Relaxed crystal structures

Y3Co3Fe2O12 (Ia-3d), relaxed in r2SCAN+U:
{"group": "Ia-3d", "cell": {"a": 12.349}, "sites": [["Y", "24c", 0.125, 0, 0.25], ["Fe", "16a", 0, 0, 0], ["Co", "24d", 0.375, 0, 0.25], ["O", "96h", 0.0263, 0.0552, 0.6514]]}

Ca3Co3Fe2O12 (Ia-3d), relaxed in r2SCAN+U:
{"group": "Ia-3d", "cell": {"a": 12.326}, "sites": [["Ca", "24c", 0.125, 0, 0.25], ["Fe", "16a", 0, 0, 0], ["Co", "24d", 0.375, 0, 0.25], ["O", "96h", 0.0329, 0.0509, 0.6495]]}

Cd3Co3Fe2O12 (Ia-3d), relaxed in r2SCAN+U:
{"group": "Ia-3d", "cell": {"a": 12.265}, "sites": [["Cd", "24c", 0.125, 0, 0.25], ["Fe", "16a", 0, 0, 0], ["Co", "24d", 0.375, 0, 0.25], ["O", "96h", 0.0326, 0.0523, 0.6491]]}

Ca3Fe2Ge3O12 (Ia-3d), relaxed in r2SCAN+U:
{"group": "Ia-3d", "cell": {"a": 12.339}, "sites": [["Ca", "24c", 0.125, 0, 0.25], ["Fe", "16a", 0, 0, 0], ["Ge", "24d", 0.375, 0, 0.25], ["O", "96h", 0.0341, 0.0515, 0.6523]]}

Ca3Co3Fe2O12 (Pm), relaxed in r2SCAN+U:
{"group": "Pm", "cell": {"a": 5.268, "b": 7.514, "c": 5.201, "beta": 92.5}, "sites": [["Co", "1a", 0.04, 0, 0.992], ["Ca", "1a", 0.552, 0, 0.488], ["Ca", "1b", 0.4677, 0.5, 0.4643], ["Ca", "1b", 0.9654, 0.5, -0.0175], ["Fe", "2c", 0.0145, 0.2488, 0.476], ["Co", "2c", 0.5043, 0.2468, -0.0192], ["O", "1a", 0.4164, 0, 0.035], ["O", "1a", 1.0036, 0, 0.3583], ["O", "1b", 0.003, 0.5, 0.5462], ["O", "1b", 0.5389, 0.5, 0.9106], ["O", "2c", 0.3214, 0.2257, 0.6686], ["O", "2c", 0.2121, 0.2928, 0.184], ["O", "2c", 0.7045, 0.2737, 0.285], ["O", "2c", 0.8372, 0.1789, 0.7977]]}

Ca3Co3Fe2O12 (I41/acd), relaxed in r2SCAN+U:
{"group": "I4_1/acd", "origin": 2, "cell": {"a": 12.275, "c": 12.075}, "sites": [["Ca", "16e", 0.1238, 0, 0.25], ["Ca", "8b", 0, 0.25, 0.125], ["Co", "16c", 0, 0, 0], ["Fe", "16e", 0.3742, 0, 0.25], ["Co", "8a", 0, 0.25, 0.375], ["O", "32g", 0.0288, 0.0508, 0.6426], ["O", "32g", 0.6431, 0.0265, 0.0467], ["O", "32g", 0.0465, 0.6452, 0.034]]}

Ca3CoFe4O12 (I41/acd), relaxed in r2SCAN+U:
{"group": "I4_1/acd", "origin": 2, "cell": {"a": 12.426, "c": 12.163}, "sites": [["Ca", "16e", 0.1239, 0, 0.25], ["Ca", "8b", 0, 0.25, 0.125], ["Fe", "16c", 0, 0, 0], ["Fe", "16e", 0.374, 0, 0.25], ["Co", "8a", 0, 0.25, 0.375], ["O", "32g", 0.0295, 0.0497, 0.644], ["O", "32g", 0.645, 0.028, 0.0475], ["O", "32g", 0.0525, 0.6508, 0.0337]]}
